Relaxed point defects in TiGeO4 (Cmmm)

Each is one defect in a periodic cell, named by the atoms that it adds and removes. Nearby atoms may have rearranged, and its site needn't be the most stable one. Unless it was free, the lattice is the bulk crystal's, which may come from another functional.

One O vacancy (Ge13O51Ti13, charge +2), loosely relaxed in r2SCAN:
77
Lattice="-6.3838 6.4199 2.8941 3.1919 3.21 8.6824 3.1919 9.6299 0" pbc="T T T"
Ge -0.023 3.203 1.446
O 1.297 6.428 1.424
Ge -0.015 9.619 1.446
O 2.002 9.628 1.443
O -1.92 3.213 1.45
O -1.29 6.418 1.489
O 0.019 1.952 2.876
O 0.013 4.422 2.898
O -3.256 5.214 2.947
Ti 0.097 6.401 2.889
O -3.27 7.626 2.945
O 3.23 7.685 2.87
O 0.04 8.402 2.89
Ti -3.203 9.668 2.873
O 0.02 10.838 2.894
O -3.182 11.63 2.882
Ti 0.015 12.814 2.896
O -3.151 14.105 2.903
Ti 2.989 9.632 3.062
Ge 0.011 3.202 4.345
O 1.921 3.202 4.338
Ge -2.933 6.425 4.337
O -1.16 6.432 4.339
O 1.332 6.432 4.342
O -1.932 9.607 4.334
O -4.488 9.66 4.328
O -1.276 12.809 4.331
O 1.286 12.841 4.333
Ge -3.178 12.857 4.328
Ge -0.064 9.61 4.354
O 1.865 9.624 4.419
O -3.267 7.626 5.73
Ti -3.248 9.668 5.74
O -0.066 14.845 5.727
O -0.002 4.436 5.785
Ti 0.082 6.411 5.831
O 3.217 7.651 5.8
O 0.008 8.394 5.801
O -0.014 10.85 5.789
O -3.188 11.633 5.779
O 3.181 11.607 5.786
Ti -0.017 12.809 5.767
Ti 3.283 9.627 5.881
O 1.861 3.206 7.16
O -1.281 6.409 7.209
Ge 3.213 6.41 7.239
O -1.904 9.613 7.188
Ge 0.02 9.625 7.239
O 1.924 9.634 7.24
O -1.271 12.849 7.224
Ge 3.126 12.838 7.226
Ge -3.156 12.854 7.238
O 1.259 12.851 7.225
Ge -0.026 16.047 7.211
O -1.952 16.054 7.21
O 1.304 6.403 7.265
O 4.493 9.651 7.277
Ti 6.184 12.841 8.511
Ti -3.111 9.634 8.586
O 3.219 5.158 8.702
Ti -0.031 6.424 8.688
O 3.184 7.635 8.684
O -0.015 8.406 8.696
Ti 3.134 9.616 8.732
O -0.017 10.849 8.693
O -3.166 11.609 8.679
O 3.198 11.615 8.686
Ti -0.004 12.843 8.673
O 3.206 14.054 8.69
O -0.015 14.83 8.668
O 0.001 17.275 8.66
O -1.955 9.625 10.148
Ge -0.038 9.631 10.15
O -1.274 12.834 10.131
O 1.268 12.826 10.136
O 1.915 16.049 10.131
Ge 0.024 16.063 10.118

One Ti vacancy (Ge13O52Ti12, charge -4), loosely relaxed in r2SCAN:
77
Lattice="-6.3838 6.4199 2.8941 3.1919 3.21 8.6824 3.1919 9.6299 0" pbc="T T T"
Ge 0.013 3.179 1.407
O -1.292 6.42 1.442
Ge 0.01 9.629 1.442
O -1.927 3.219 1.454
O 1.253 6.411 1.452
O 1.809 9.626 1.506
Ti 3.186 9.625 2.605
Ti -0.018 6.419 2.847
O -0.007 1.991 2.877
O -0.012 4.434 2.869
O -3.156 5.18 2.901
O -3.151 7.648 2.901
O 3.187 7.629 2.898
O -0.056 8.387 2.908
O -0.052 10.87 2.913
O -3.191 11.552 2.9
Ti -0.017 12.85 2.895
O -3.193 13.991 2.901
Ti -3.191 9.618 2.976
Ge 0.009 3.201 4.314
O 1.897 3.217 4.348
O -1.292 6.414 4.34
O 1.267 6.415 4.334
Ge 3.191 6.419 4.34
Ge -0.001 9.628 4.338
O 1.886 9.611 4.321
O 1.276 12.835 4.333
Ge -3.201 12.866 4.316
O -5.006 6.413 4.408
Ge -3.209 6.424 4.351
O -4.451 9.636 4.366
O -1.906 9.628 4.368
O -1.263 12.834 4.366
Ti 3.184 9.628 5.644
O -0.053 4.446 5.752
Ti -0.012 6.406 5.77
O 3.19 7.64 5.79
O -3.144 7.656 5.823
O -0.008 8.399 5.785
O 0.007 10.86 5.788
O -3.19 11.62 5.784
O 3.143 11.604 5.751
Ti 0.012 12.852 5.804
O 0.052 14.813 5.822
Ti -3.185 9.631 5.93
O -1.278 6.423 7.241
O 1.262 6.425 7.208
Ge 0 9.631 7.236
O 1.905 9.631 7.206
O 4.451 9.624 7.207
O -1.267 12.844 7.24
O 1.291 12.845 7.234
Ge 3.208 12.835 7.223
O 5.005 12.846 7.166
O -1.898 16.042 7.225
Ge 3.201 6.393 7.257
O -1.886 9.648 7.252
Ge -0.01 16.059 7.26
Ti 3.19 9.641 8.598
O 3.192 5.268 8.672
Ti 0.016 6.409 8.679
O 3.191 7.707 8.673
O 0.051 8.39 8.662
O 0.055 10.871 8.666
O -3.187 11.629 8.677
O 3.151 11.611 8.673
Ti 0.017 12.839 8.727
O 3.155 14.078 8.673
O 0.011 14.824 8.705
O 0.006 17.268 8.696
Ti -3.187 9.634 8.968
O -1.81 9.633 10.068
Ge -0.011 9.63 10.133
O -1.254 12.848 10.122
O 1.292 12.839 10.132
O 1.927 16.041 10.121
Ge -0.013 16.08 10.166

One Ti vacancy (Ge13O52Ti12, charge -3, atomic moments summing to 0.9 μB), loosely relaxed in r2SCAN:
77
Lattice="-6.3838 6.4199 2.8941 3.1919 3.21 8.6824 3.1919 9.6299 0" pbc="T T T"
O -1.918 3.208 1.445
Ge 0.011 3.197 1.42
O -1.287 6.423 1.442
O 1.265 6.412 1.444
Ge 0.007 9.632 1.442
O 1.814 9.632 1.494
Ti 3.189 9.626 2.61
Ti -0.014 6.426 2.849
O 0 1.991 2.875
O -0.012 4.439 2.876
O -3.148 5.179 2.897
O -3.155 7.646 2.899
O 3.184 7.633 2.893
O -0.047 8.391 2.905
O -0.05 10.868 2.909
O -3.184 11.563 2.9
Ti -0.007 12.847 2.898
O -3.202 14.003 2.902
Ti -3.184 9.613 2.975
Ge 0.011 3.204 4.321
O 1.897 3.217 4.349
Ge -3.202 6.418 4.349
O -1.286 6.421 4.339
O 1.271 6.414 4.335
Ge 3.191 6.419 4.339
Ge 0.002 9.629 4.339
O 1.889 9.619 4.32
Ge -3.198 12.848 4.33
O 1.279 12.828 4.332
O -5.007 6.406 4.393
O -4.462 9.637 4.357
O -1.906 9.625 4.365
O -1.27 12.844 4.355
Ti 3.182 9.635 5.643
O -0.054 4.449 5.757
Ti -0.011 6.409 5.768
O 3.187 7.645 5.785
O -3.154 7.653 5.815
O -0.002 8.399 5.786
O 0.001 10.86 5.788
O -3.187 11.613 5.789
O 3.152 11.606 5.758
Ti 0.01 12.85 5.807
O 0.054 14.81 5.817
Ti -3.183 9.623 5.931
O -1.28 6.431 7.242
O 1.27 6.415 7.219
Ge 3.198 6.411 7.245
Ge -0.002 9.63 7.235
O 1.906 9.634 7.208
O 4.461 9.622 7.217
O -1.272 12.845 7.239
O 1.286 12.838 7.235
Ge 3.201 12.841 7.225
O 5.006 12.853 7.18
O -1.898 16.042 7.224
O -1.89 9.64 7.254
Ge -0.012 16.056 7.253
Ti 3.183 9.647 8.6
O 3.201 5.257 8.672
Ti 0.006 6.412 8.675
O 3.183 7.697 8.674
O 0.049 8.391 8.665
O 0.046 10.868 8.668
O -3.185 11.627 8.681
O 3.154 11.613 8.674
Ti 0.013 12.833 8.725
O 3.147 14.081 8.676
O 0.012 14.82 8.698
O -0.001 17.269 8.699
Ti -3.19 9.633 8.963
O -1.815 9.627 10.08
Ge -0.008 9.627 10.132
O -1.266 12.848 10.13
O 1.286 12.836 10.132
O 1.918 16.052 10.129
Ge -0.012 16.062 10.153

One Ge vacancy (Ge12O52Ti13, charge -4), loosely relaxed in r2SCAN:
77
Lattice="-6.3838 6.4199 2.8941 3.1919 3.21 8.6824 3.1919 9.6299 0" pbc="T T T"
O -1.881 3.158 1.41
Ge 0.015 3.199 1.444
O -1.26 6.418 1.416
O 1.295 6.427 1.437
O 1.889 9.628 1.446
Ge 0.003 9.66 1.458
O -3.185 5.1 2.698
O -3.187 7.736 2.707
Ti 3.252 9.612 2.849
O 0.014 1.986 2.904
O -0.015 4.434 2.881
Ti -6.321 6.405 2.928
Ti -0.065 6.438 2.94
O 3.206 7.639 2.89
O -0.015 8.41 2.894
Ti -3.192 9.489 2.888
O 0.002 10.864 2.891
O -3.194 11.608 2.885
Ti -0.002 12.975 2.892
O -3.177 14.058 2.891
Ge -0.015 3.221 4.343
O -1.191 6.418 4.341
O 1.303 6.422 4.338
O -4.479 9.632 4.339
O -1.916 9.63 4.341
O 1.896 9.623 4.35
Ge -0.009 9.673 4.34
Ge -3.184 12.796 4.338
O -1.278 12.838 4.337
O 1.287 12.838 4.339
O -2.005 16.051 4.34
O 1.881 3.263 4.375
O -0.025 4.437 5.798
Ti -0.063 6.437 5.751
O 3.181 7.648 5.775
O -0.016 8.412 5.788
Ti -3.19 9.494 5.789
Ti 3.154 9.621 5.772
O 0 10.861 5.793
O -3.194 11.605 5.787
O 3.186 11.612 5.786
Ti -0.002 12.98 5.789
O -3.201 7.74 5.98
O -0.007 14.734 5.971
O 1.295 6.425 7.232
Ge 3.185 6.425 7.227
O 1.916 9.627 7.24
O 4.468 9.632 7.228
Ge -0.01 9.658 7.225
Ge -3.196 12.808 7.221
Ge 3.196 12.836 7.239
O 5.087 12.834 7.235
Ge -0.003 16.05 7.218
O -1.268 6.42 7.254
O -1.916 9.677 7.275
O -1.296 12.794 7.265
O 1.296 12.795 7.264
O -1.932 16.052 7.263
O 0.006 8.408 8.649
O 3.216 5.194 8.669
Ti 0.025 6.43 8.677
O 3.196 7.648 8.681
Ti -3.219 9.619 8.686
Ti 3.231 9.638 8.698
O 0.012 10.854 8.674
O -3.205 11.614 8.696
O 3.201 11.613 8.691
Ti -0.002 12.839 8.68
O 3.204 14.064 8.665
O -0.012 14.825 8.687
O -0.005 17.271 8.712
O -1.925 9.63 10.107
Ge 0.002 9.631 10.142
O -1.299 12.886 10.096
O 1.295 12.886 10.094
Ge 0.009 16.022 10.136
O 1.915 16.003 10.087

One interstitial O atom (Ge13O53Ti13, charge -2), loosely relaxed in r2SCAN:
79
Lattice="-6.3838 6.4199 2.8941 3.1919 3.21 8.6824 3.1919 9.6299 0" pbc="T T T"
Ti -0.002 0.021 0.02
O -1.953 3.189 1.448
Ge -0.025 3.227 1.412
O 1.892 9.632 1.446
O -1.287 6.393 1.453
O 1.291 6.432 1.451
Ge -0.035 9.699 1.51
O -0.026 2.003 2.836
Ti -0.05 6.46 2.825
O -0.013 4.461 2.856
O -3.224 5.209 2.881
O -3.188 7.649 2.895
O 3.184 7.656 2.889
O -0.026 8.424 2.94
Ti -3.21 9.635 2.919
Ti 3.147 9.65 2.949
O -0.007 10.881 2.945
Ti -0.038 12.879 2.874
O -3.236 14.048 2.869
O -3.112 11.594 2.965
O 1.9 3.208 4.346
Ge -0.032 3.272 4.269
O -5.11 6.418 4.333
Ge -3.209 6.425 4.34
O -1.297 6.404 4.337
O 1.26 6.391 4.323
Ge 3.18 6.442 4.344
O 1.916 9.6 4.329
O 1.216 12.962 4.287
O -4.483 9.649 4.359
O -1.918 9.613 4.369
Ge 0.015 9.619 4.381
Ge -3.189 12.852 4.351
O -1.293 12.868 4.359
O 2.918 11.646 5.513
Ti 0.017 6.369 5.745
O -0.004 4.413 5.798
O 3.126 7.643 5.753
O -3.201 7.653 5.786
O -0.004 8.384 5.796
Ti -3.193 9.643 5.805
O -0.003 10.854 5.796
O -3.184 11.621 5.804
Ti 0.011 12.845 5.78
O 0 14.83 5.785
Ti 3.319 9.754 5.885
O 1.95 3.361 7.235
O -1.281 6.441 7.217
O 1.265 6.394 7.23
Ge 3.194 6.478 7.224
O 4.578 8.943 7.23
O -1.908 9.619 7.24
Ge 0.029 9.597 7.242
O 1.9 9.586 7.233
O 4.01 10.953 7.23
Ge 3.192 12.679 7.232
O 1.284 12.798 7.221
O -1.272 12.86 7.234
O -1.896 16.057 7.224
Ge 0.01 16.055 7.227
Ti -0.016 6.376 8.647
Ti 3.315 9.757 8.573
O 0.094 14.792 8.62
O 3.202 5.203 8.67
O 3.125 7.644 8.698
O -0.013 8.386 8.689
Ti -3.197 9.655 8.705
O 0.005 10.849 8.678
O -3.175 11.624 8.671
Ti 0.006 12.835 8.69
O 3.183 14.048 8.666
O -0.045 17.251 8.702
O 2.921 11.651 8.945
O -1.905 9.626 10.128
Ge 0.009 9.628 10.116
O -1.279 12.794 10.125
Ge -0.027 15.979 10.129
O 1.884 16.038 10.116
O 1.224 12.949 10.184

One interstitial O atom (Ge13O53Ti13, charge -1, atomic moments summing to 0.9 μB), relaxed in r2SCAN:
79
Lattice="-6.3838 6.4199 2.8941 3.1919 3.21 8.6824 3.1919 9.6299 0" pbc="T T T"
Ti 3.182 9.636 0.015
Ge -0.023 3.213 1.437
O -1.281 6.432 1.427
O 1.287 6.43 1.433
O 1.89 9.633 1.445
O -1.939 3.198 1.455
Ge -0.036 9.682 1.471
Ti -0.045 6.449 2.839
O -0.025 2 2.883
O -0.019 4.454 2.876
O -3.21 5.212 2.881
O -3.202 7.652 2.891
O 3.173 7.656 2.891
O -0.016 8.426 2.903
Ti -3.204 9.631 2.911
Ti 3.147 9.644 2.938
O -0.013 10.878 2.918
O -3.098 11.594 2.95
Ti -0.011 12.87 2.889
O -3.206 14.043 2.868
Ge -0.033 3.259 4.317
Ge -3.216 6.429 4.337
O -1.301 6.431 4.326
O 1.25 6.408 4.312
Ge 3.16 6.427 4.342
Ge -3.188 12.851 4.347
O 1.236 12.917 4.316
O -1.932 16.052 4.336
O 1.892 3.209 4.351
O -4.487 9.644 4.35
O -1.923 9.614 4.363
Ge 0.008 9.638 4.353
O 1.917 9.64 4.35
O -1.29 12.874 4.352
O 3.01 11.689 5.694
O -0.019 4.47 5.786
Ti -0.001 6.422 5.753
O 3.108 7.629 5.757
O -3.211 7.656 5.786
O -0.007 8.411 5.783
Ti -3.202 9.639 5.802
O -0.013 10.866 5.791
O -3.195 11.621 5.794
Ti -0.017 12.853 5.79
O -0.008 14.84 5.781
Ti 3.289 9.674 5.861
O 1.89 3.285 7.236
O 1.261 6.412 7.226
Ge 3.175 6.439 7.229
O -1.279 6.462 7.219
O 4.578 8.864 7.232
O -1.921 9.624 7.242
Ge 0.012 9.625 7.234
O 1.898 9.594 7.231
O 4.198 10.672 7.233
Ge 3.16 12.835 7.231
O -1.298 12.86 7.239
O 1.248 12.863 7.223
O -1.903 16.057 7.238
Ge 0.012 16.058 7.227
Ti 3.282 9.672 8.599
O 0.098 14.803 8.632
O 3.183 5.19 8.678
Ti -0.001 6.424 8.657
O 3.11 7.626 8.705
O -0.012 8.41 8.685
Ti -3.207 9.638 8.698
O -0.005 10.861 8.674
O -3.201 11.61 8.677
Ti -0.011 12.839 8.684
O 3.172 14.097 8.679
O -0.015 17.251 8.703
O 3.009 11.693 8.771
O -1.923 9.632 10.128
Ge 0.005 9.641 10.118
O -1.295 12.817 10.13
Ge 0.041 15.982 10.128
O 1.915 16.055 10.122
O 1.235 12.899 10.159

One interstitial Ti atom (Ge13O52Ti14, charge +4), loosely relaxed in r2SCAN:
79
Lattice="-6.3838 6.4199 2.8941 3.1919 3.21 8.6824 3.1919 9.6299 0" pbc="T T T"
O 1.227 6.304 1.424
Ge 0.007 9.59 1.418
O 1.927 9.64 1.4
O -1.858 3.18 1.487
Ge 0.057 3.161 1.507
O -1.316 6.395 1.462
O 3.123 7.611 2.846
Ti 3.155 9.595 2.848
O -3.383 14.068 2.78
O 0.04 1.938 2.927
O -0.006 4.4 2.929
O -3.126 5.17 2.927
Ti -0.018 6.385 2.884
Ti -6.232 6.475 2.934
O -3.201 7.621 2.924
O -0.001 8.374 2.865
Ti -3.13 9.574 2.904
O -0.041 10.842 2.857
O -3.155 11.589 2.879
Ti 0.029 12.816 2.938
O 1.301 6.392 4.311
O -4.455 9.623 4.332
Ge -0.053 9.633 4.287
O 1.849 9.606 4.298
Ge -3.281 12.816 4.302
O -1.34 12.887 4.286
Ge -0.002 3.171 4.374
O 1.933 3.214 4.379
Ge -3.127 6.383 4.379
O -1.241 6.466 4.367
O -1.924 9.574 4.351
O 1.265 12.769 4.39
O -1.865 15.973 4.377
O -0.023 4.491 5.731
Ti 0.123 6.574 5.708
Ti 3.034 9.434 5.696
O 3.288 11.497 5.748
Ti -0.156 12.779 5.743
O -3.209 7.608 5.831
O 3.131 7.568 5.787
O 0.018 8.426 5.784
Ti -3.246 9.615 5.785
O -0.053 10.85 5.758
O -3.181 11.581 5.755
O 0.076 14.774 5.833
O 2.064 3.387 7.234
Ge 3.183 6.344 7.243
O 1.29 6.378 7.236
O 4.421 9.54 7.217
O -1.879 9.581 7.207
O 1.885 9.617 7.23
Ge 0.002 9.67 7.219
Ti 4.368 11.459 7.238
O 1.173 12.716 7.229
Ge -3.192 12.802 7.179
O -1.334 12.848 7.234
Ge 2.252 14.059 7.237
O -1.984 15.912 7.237
Ge -0.144 16.046 7.246
O -1.261 6.235 7.255
Ti -3.063 9.701 8.625
O 3.244 5.169 8.713
O 3.148 7.562 8.693
O 0.034 8.418 8.661
Ti 3.064 9.416 8.736
O -0.042 10.835 8.695
O 3.282 11.499 8.711
O -3.147 11.596 8.66
Ti -0.13 12.741 8.736
O 3.164 14.12 8.749
O 0.072 14.783 8.651
Ti 0.156 6.562 8.779
O -0.162 17.259 8.751
O -1.853 9.56 10.127
O 1.266 12.781 10.078
Ge 0.14 15.935 10.116
O 1.969 16.128 10.12
Ge -0.004 9.611 10.173
O -1.309 12.836 10.161

One interstitial Ge atom (Ge14O52Ti13, charge +4), loosely relaxed in r2SCAN:
79
Lattice="-6.3838 6.4199 2.8941 3.1919 3.21 8.6824 3.1919 9.6299 0" pbc="T T T"
Ge -0.005 3.217 1.433
O 1.238 6.408 1.427
O -1.287 6.463 1.437
O -1.905 3.169 1.474
Ge 0 9.63 1.457
O 1.915 9.669 1.463
O 0.035 2.013 2.922
O -0.067 4.457 2.878
O -3.133 5.185 2.944
Ti -0.038 6.42 2.911
O -3.231 7.658 2.888
O 3.135 7.662 2.928
O 0.058 8.389 2.885
Ti -3.232 9.656 2.9
Ti 3.167 9.68 2.862
O -0.034 10.836 2.926
O -3.168 11.612 2.908
Ti 0.02 12.821 2.87
O -3.216 14.068 2.897
Ti -3.152 16.025 2.903
Ge 0.099 3.307 4.299
O 1.255 6.371 4.337
Ge 3.129 6.359 4.324
Ge -3.186 6.489 4.333
Ge -0.117 9.541 4.301
O -1.953 9.571 4.331
O -4.491 9.673 4.343
Ge -3.26 12.862 4.339
O -1.322 12.918 4.312
O 1.936 3.267 4.352
O -1.28 6.475 4.355
O -1.914 16.039 4.395
O 1.898 9.85 4.505
O 1.301 12.623 4.508
O -0.02 4.433 5.798
Ti 0.004 6.42 5.794
O 3.131 7.578 5.794
O -3.207 7.667 5.806
O 0.022 8.407 5.794
Ti 3.511 9.345 5.788
Ti -3.22 9.629 5.782
O -0.157 10.857 5.793
Ge 1.596 11.234 5.799
O -3.171 11.618 5.763
O 3.35 11.611 5.8
Ti -0.317 13.124 5.802
O 0.064 14.891 5.798
O 1.89 9.847 7.088
O 1.3 12.621 7.092
O 1.282 6.367 7.238
O -1.936 9.573 7.24
O -1.859 15.991 7.198
O 1.953 3.269 7.261
Ge 3.187 6.352 7.26
O -1.252 6.468 7.255
Ge -0.099 9.533 7.294
O 4.514 9.554 7.282
O -1.329 12.898 7.29
Ge 3.307 12.929 7.291
Ge 0.067 16.11 7.27
O 3.134 7.656 8.649
O 3.231 5.183 8.706
Ti 0.036 6.419 8.678
O 0.067 8.383 8.715
Ti -3.164 9.63 8.704
Ti 3.171 9.65 8.719
O -0.036 10.827 8.672
O -3.174 11.591 8.682
O 3.23 11.636 8.67
Ti 0.026 12.789 8.73
O 3.137 14.08 8.709
O 0.058 14.808 8.667
O -0.02 17.271 8.725
O -1.893 9.587 10.143
O 1.278 12.801 10.131
O -1.278 12.851 10.092
Ge 0.068 16.028 10.149
Ge 0.005 9.623 10.16
O 1.954 16.062 10.167

One interstitial Ge atom (Ge14O52Ti13, charge +2), loosely relaxed in r2SCAN:
79
Lattice="-6.3838 6.4199 2.8941 3.1919 3.21 8.6824 3.1919 9.6299 0" pbc="T T T"
Ge 0.036 3.148 1.446
O 1.256 6.324 1.447
O 1.937 9.578 1.433
O -1.879 3.26 1.472
O -1.302 6.321 1.464
Ge 0.002 9.602 1.502
Ti 3.186 9.578 2.84
O -3.267 11.611 2.846
O -0.014 1.935 2.864
O 0.028 4.401 2.864
O -3.175 5.185 2.918
Ti -6.276 6.386 2.91
Ti -0.005 6.389 2.891
O -3.16 7.637 2.914
O 3.178 7.596 2.866
O -0.029 8.377 2.919
Ti -3.162 9.612 2.9
O 0.016 10.842 2.918
Ti 0.009 12.831 2.942
O -3.192 14.052 2.904
O 1.942 3.148 4.336
Ge -0.003 3.177 4.278
O -1.256 6.454 4.34
O 1.301 6.457 4.318
O 1.88 9.519 4.311
O -4.466 9.569 4.337
O -1.916 9.632 4.338
Ge -0.034 9.631 4.339
Ge -3.236 12.796 4.323
O -1.327 12.793 4.308
O -5.055 6.406 4.369
Ge -3.148 6.405 4.358
O 1.255 12.832 4.352
O 0.018 4.542 5.547
O 3.185 11.444 5.537
Ti 0.081 6.541 5.718
Ti 3.116 9.443 5.671
O -3.118 7.592 5.833
O 3.184 7.565 5.812
O -0.008 8.417 5.816
Ti -3.219 9.591 5.782
O 0.028 10.856 5.776
O -3.221 11.562 5.764
Ti -0.112 12.814 5.771
O 0.001 14.776 5.775
O 2.109 3.103 7.215
O -1.221 6.009 7.246
Ge 3.159 6.305 7.231
O 1.261 6.364 7.241
O -1.858 9.649 7.198
O 1.931 9.629 7.227
Ge 0.034 9.685 7.239
O 4.412 9.979 7.221
Ge 3.761 11.816 7.228
Ge -3.195 12.774 7.2
O -1.355 12.785 7.241
Ge 2.617 13.806 7.236
O -1.923 15.93 7.219
Ge -0.039 15.974 7.237
O 1.082 12.883 7.251
Ti -3.08 9.603 8.619
O 0.081 17.234 8.626
O 3.163 5.133 8.691
O 3.202 7.574 8.653
O 0.006 8.421 8.655
Ti 3.117 9.449 8.748
O 0.037 10.859 8.698
O -3.23 11.552 8.663
Ti -0.111 12.807 8.745
O -0.079 14.806 8.735
Ti 0.075 6.545 8.797
O 3.178 11.446 8.919
O 3.201 14.175 8.924
O -1.839 9.625 10.122
O 1.251 12.844 10.129
Ge 0.041 16.067 10.123
O 1.923 16.109 10.144
Ge 0.003 9.637 10.159
O -1.334 12.761 10.162

O in place of one Ti atom (Ge13O53Ti12, charge -2), loosely relaxed in r2SCAN:
78
Lattice="-6.3838 6.4199 2.8941 3.1919 3.21 8.6824 3.1919 9.6299 0" pbc="T T T"
Ge 0.005 3.181 1.418
O -1.256 6.413 1.445
O 1.289 6.478 1.437
O -1.931 3.219 1.461
Ge -0.026 9.644 1.47
O 1.759 9.727 1.695
Ti 3.222 9.657 2.681
O -3.139 14.072 2.767
O 0.02 2.017 2.899
O 0.009 4.444 2.884
O -3.165 5.187 2.884
Ti -0.007 6.428 2.869
O 3.186 7.634 2.896
O -3.141 7.66 2.89
O -0.086 8.396 2.926
Ti -3.17 9.609 2.948
O -0.098 10.891 2.942
O -3.19 11.652 2.898
Ti -0.006 12.84 2.884
Ge 0.027 3.209 4.336
Ge -3.221 6.415 4.33
O -1.282 6.385 4.347
O 1.273 6.419 4.344
Ge -0.003 9.636 4.348
O -1.314 12.887 4.338
O 1.27 12.853 4.343
O 1.928 3.2 4.357
O -5.027 6.42 4.397
Ge 3.177 6.419 4.357
O -1.922 9.648 4.363
O 1.882 9.617 4.365
O -4.449 9.653 4.351
Ge -3.216 12.831 4.374
Ti 3.184 9.613 5.654
O 0.057 4.406 5.82
Ti -0.008 6.42 5.777
O 3.2 7.626 5.803
O -3.138 7.654 5.794
O -0.014 8.397 5.788
O -0.005 10.865 5.792
O -3.205 11.608 5.807
O 3.157 11.603 5.77
Ti -0.022 12.854 5.776
O 0.035 14.81 5.799
Ti -3.229 9.612 5.866
O -1.271 6.397 7.235
O 1.27 6.44 7.215
O -1.869 9.643 7.239
Ge 0.035 9.626 7.226
O 1.928 9.632 7.206
O 4.485 9.646 7.214
O 5.092 12.557 7.231
O -1.292 12.818 7.242
O 1.248 12.849 7.219
Ge 3.106 12.79 7.242
O -1.891 16.051 7.228
Ge -0.005 16.052 7.216
Ge 3.2 6.396 7.28
O 5.637 12.209 8.477
Ti 3.209 9.623 8.601
O -0.001 14.796 8.647
O 3.179 5.262 8.683
Ti 0.026 6.406 8.666
O 3.202 7.714 8.689
O 0.068 8.389 8.657
O 0.08 10.863 8.664
O -3.209 11.603 8.706
O 3.111 11.614 8.702
Ti -0.024 12.807 8.705
O 3.212 14.048 8.651
O 0.043 17.254 8.659
Ti -3.005 9.638 8.796
O -1.766 9.648 10
Ge 0.054 9.619 10.129
O -1.258 12.853 10.131
O 1.271 12.882 10.13
Ge -0.004 15.998 10.061
O 1.913 16.025 10.105

O in place of one Ti atom (Ge13O53Ti12, charge -4), loosely relaxed in r2SCAN:
78
Lattice="-6.3838 6.4199 2.8941 3.1919 3.21 8.6824 3.1919 9.6299 0" pbc="T T T"
Ge 0.037 3.183 1.425
O -1.905 3.206 1.467
O -1.251 6.441 1.451
O 1.286 6.424 1.454
Ge 0.006 9.637 1.455
O 1.807 9.653 1.545
Ti 3.2 9.623 2.621
O 0.024 1.994 2.899
O 0.002 4.443 2.877
O -3.123 5.178 2.91
Ti 0.014 6.43 2.867
O -3.132 7.643 2.915
O 3.198 7.62 2.912
O -0.027 8.394 2.922
O -0.06 10.869 2.927
O -3.18 11.517 2.915
Ti 0.005 12.848 2.899
O -3.048 13.915 2.941
Ti -3.17 9.597 3.013
Ge 0.017 3.21 4.324
O -1.278 6.455 4.329
O 1.909 9.639 4.346
Ge -3.18 12.82 4.35
O 1.284 12.797 4.337
O 1.912 3.227 4.388
O -4.999 6.408 4.411
Ge -3.202 6.421 4.357
O 1.283 6.405 4.353
O -4.433 9.632 4.396
O -1.888 9.618 4.397
Ge 0.016 9.637 4.351
O -1.242 12.798 4.386
O -0.172 4.482 5.715
Ti 3.209 9.628 5.663
Ti -0.02 6.419 5.776
O -3.138 7.648 5.836
O 3.2 7.656 5.805
O 0.023 8.404 5.793
O 0.015 10.858 5.806
O -3.176 11.604 5.812
O 3.212 11.641 5.799
Ti -0.009 12.848 5.805
O 0.072 14.811 5.82
Ti -3.169 9.613 5.972
O 1.635 3.786 7.076
O 1.274 6.434 7.205
Ge 0.026 9.63 7.247
O 1.941 9.647 7.213
O 4.493 9.614 7.231
O 1.251 12.842 7.243
O -1.264 12.857 7.246
Ge 3.076 12.881 7.231
O -1.878 16.039 7.242
O -1.261 6.435 7.253
Ge 3.205 6.388 7.266
O -1.86 9.612 7.278
Ge -3.177 12.839 7.258
Ge 0.01 16.043 7.268
O 5.537 12.286 7.713
Ti 3.23 9.647 8.604
O 3.216 5.276 8.691
Ti 0.042 6.416 8.686
O 3.199 7.712 8.687
O 0.113 8.39 8.669
O 0.106 10.879 8.658
O -3.126 11.639 8.682
O 3.166 11.643 8.659
O 3.079 14.098 8.718
O 0.033 14.808 8.715
O 0.038 17.242 8.701
Ti -0.007 12.823 8.764
Ti -3.154 9.596 9.022
O -1.711 9.68 10.023
Ge 0.06 9.634 10.136
O 1.289 12.811 10.15
O -1.25 12.853 10.148
O 1.956 16.04 10.122
Ge 0.027 16.047 10.179
